Relaxed structures: GaAs/Al0.9375Ga0.0625As0.875P0.125 on GaAs(001)

Each layer is strained to the substrate's lattice, and an alloy is one quasirandom cell.

A superlattice of the two layers (Al23As46Ga25P2), relaxed in r2SCAN:
96
Lattice="7.9917 0 0 0 7.9917 0 0 0 33.8306" pbc="T T T"
Ga -0.001 0 0.715
Ga 3.996 0.004 0.708
Ga 3.997 3.991 0.705
Ga 7.99 3.995 0.712
As 2 0.001 2.121
As 5.992 0.001 2.123
As 2 3.994 2.119
As 5.992 3.994 2.121
Ga 1.998 1.998 3.532
Ga 5.993 1.998 3.533
Ga 1.999 5.993 3.529
Ga 5.992 5.993 3.53
As 0 1.998 4.943
As 3.995 1.998 4.945
As 0 5.993 4.94
As 3.995 5.993 4.943
Ga 0 3.996 6.353
Ga 3.996 3.996 6.355
Ga 0 7.991 6.353
Ga 3.996 7.991 6.354
As 1.997 -0.001 7.766
As 5.994 -0.001 7.767
As 1.997 3.996 7.766
As 5.994 3.996 7.767
Ga 1.997 1.998 9.178
Ga 5.994 1.998 9.178
Ga 1.998 5.993 9.178
Ga 5.994 5.993 9.179
As 0 1.998 10.592
As 3.995 1.998 10.59
As 0 5.993 10.592
As 3.995 5.994 10.592
Ga 0 0 12.004
Ga 3.995 0 12.004
Ga 0 3.996 12.005
Ga 3.995 3.995 12.005
As 1.998 0.001 13.417
As 5.994 0.001 13.415
As 1.998 3.995 13.42
As 5.994 3.995 13.417
Ga 1.997 1.997 14.834
Ga 5.995 1.997 14.831
Ga 2 5.995 14.83
Ga 5.992 5.994 14.826
As 3.998 1.996 16.249
As 3.998 5.996 16.249
As 7.99 5.995 16.249
As 7.99 1.996 16.252
Al 4.001 0.001 17.664
Al -0.001 3.997 17.659
Al 3.997 3.995 17.657
Al 7.987 7.99 17.665
As 1.999 0.002 19.072
As 5.992 0.002 19.094
As 2.001 3.994 19.071
As 5.991 3.994 19.075
Al 2.002 1.997 20.49
Al 5.99 2.007 20.507
Al 1.999 5.995 20.483
Al 5.993 5.985 20.5
As 0.008 2.009 21.906
As 3.988 2.012 21.924
As 0.008 5.983 21.902
As 3.988 5.981 21.906
Al 0.004 -0.001 23.295
Al 0.043 3.998 23.337
Ga 3.994 7.983 23.316
Al 3.952 4.007 23.356
P 1.989 4.007 24.718
As 6.002 4.006 24.713
As 1.987 7.984 24.721
As 6.006 7.983 24.719
Al 1.996 2.043 26.069
Al 5.996 2.002 26.107
Al 1.957 5.952 26.106
Al 6.036 5.99 26.143
As 0.01 2.004 27.499
As 3.986 2.006 27.497
P 0.01 5.986 27.495
As 3.987 5.986 27.494
Al 0.001 4.039 28.875
Al 3.995 3.999 28.914
Al 0.011 7.947 28.86
Al 3.986 7.989 28.898
As 1.988 4.004 30.309
As 6.004 4.003 30.306
As 1.988 7.983 30.306
As 6.004 7.983 30.286
Al 1.987 1.997 31.711
Al 6.005 1.993 31.704
Al 1.997 5.994 31.727
Al 5.995 5.998 31.72
As 3.998 1.996 33.108
As 7.99 1.996 33.128
As 3.998 5.995 33.128
As 7.99 5.995 33.131
